Relaxed structures from a DFT study of gaseous Zr(MeCp)Me; name: methyl(methylcyclopentadienyl)zirconium

They can include metastable forms and fragments. An ion may have rearranged or come apart. Learned potentials proposed many of the starting structures.

The neutral form of Zr(MeCp)Me (7 C, 10 H and 1 Zr atoms, triplet), relaxed in ωB97X-D3(BJ):
18
pbc="F F F"
Zr 0.79 -0.322 -0.76
C -0.791 -0.922 1.091
C -0.805 0.494 1.068
C -0.379 1.406 2.186
C -1.305 0.897 -0.196
C -1.622 -0.27 -0.953
C -1.299 -1.403 -0.15
H -0.465 -1.535 1.933
H 0.027 2.353 1.798
H 0.389 0.934 2.817
H -1.239 1.651 2.831
H -1.454 1.93 -0.515
H -2.082 -0.289 -1.942
H -1.467 -2.448 -0.413
C 2.66 -0.586 -2.028
H 2.535 -1.299 -2.866
H 3.512 -0.961 -1.424
H 2.995 0.37 -2.477

The cation of Zr(MeCp)Me (7 C, 10 H and 1 Zr atoms, charge +1, doublet), relaxed in ωB97X-D3(BJ):
18
pbc="F F F"
Zr 0.567 1.477 -0.502
C -1.145 -0.246 -0.459
C -0.337 -0.463 0.69
C 0.47 -1.693 0.989
C -0.464 0.684 1.524
C -1.365 1.591 0.894
C -1.783 1.019 -0.34
H -1.256 -0.94 -1.292
H 1.365 -1.457 1.582
H 0.777 -2.206 0.067
H -0.142 -2.395 1.577
H 0.007 0.813 2.5
H -1.687 2.556 1.296
H -2.496 1.446 -1.047
C 1.639 0.073 -1.725
H 2.062 0.772 -2.486
H 1.316 -0.843 -2.234
H 2.472 -0.189 -1.033

The anion of Zr(MeCp)Me (7 C, 10 H and 1 Zr atoms, charge -1, quartet), relaxed in ωB97X-D3(BJ):
18
pbc="F F F"
Zr 0.505 -0.628 -0.965
C -0.972 -1.047 0.968
C -0.692 0.353 0.892
C 0.034 1.172 1.924
C -1.308 0.852 -0.3
C -1.958 -0.241 -0.956
C -1.754 -1.41 -0.17
H -0.666 -1.712 1.778
H 0.55 2.03 1.462
H 0.796 0.568 2.444
H -0.656 1.573 2.691
H -1.313 1.895 -0.625
H -2.523 -0.185 -1.886
H -2.121 -2.409 -0.402
C 2.725 -0.248 -1.62
H 3.317 -1.187 -1.606
H 3.259 0.479 -0.972
H 2.778 0.145 -2.658
